Relaxed structures from a DFT study of these cases:
- cleavage on the (10-11) plane of SiO2 (P3121); α-quartz structure
- the (10-11) surface of SiO2 (P3121); α-quartz structure, a corrugated cut whose sides interlock by 0.76 Å, with O outermost on both sides

They can include metastable forms, forms that only their symmetry keeps from distorting, and reference structures, such as a clean host or a free molecule. Many lattices were held, and may come from another functional. Learned potentials proposed many of the starting structures, and made any amorphous part.

A slab (30 O and 15 Si atoms), relaxed in r2SCAN with the first 11 atoms held:
45
Lattice="4.9146 0 0 2.4573 6.8851 0 0 0 30" pbc="T T F"
O 3.55 2.638 12.941
O 6.007 4.843 13.697
Si 3.608 2.406 14.54
O 4.135 6.352 14.745
O 4.602 1.173 14.866
Si 5.07 5.056 14.992
O 2.144 2.055 15.117
O 4.135 3.761 15.239
Si 1.151 0.822 15.444
O 6.007 5.269 16.287
O 1.093 0.589 17.043
O 1.959 5.417 7.307
O 4.624 3.626 8.015
O 3.895 1.049 8.167
Si 6.081 4.282 8.25
O 2.12 2.99 8.399
Si 6.914 6.485 8.59
Si 3.636 2.55 8.732
O 5.958 5.429 9.438
O 3.338 6.674 9.494
O 3.765 2.509 10.347
Si 3.577 6.667 11.125
O 1.722 3.799 11.429
O 1.767 1.198 11.547
Si 2.695 2.524 11.582
O 4.546 5.483 11.641
O 7.049 6.422 11.832
Si 6.062 5.151 12.107
Si 6.062 4.962 17.877
O 2.134 3.691 18.152
O 4.546 4.63 18.343
Si 5.152 0.704 18.402
O 4.224 2.03 18.437
O 6.637 6.314 18.554
Si 3.577 3.446 18.858
O 1.308 0.719 19.636
O 3.338 3.439 20.489
O 5.958 4.684 20.546
Si 1.179 0.678 21.251
Si 2 3.628 21.393
O 4.577 0.238 21.585
Si 6.081 5.831 21.734
O 1.438 2.179 21.816
O 4.624 6.487 21.969
O 1.959 4.696 22.676
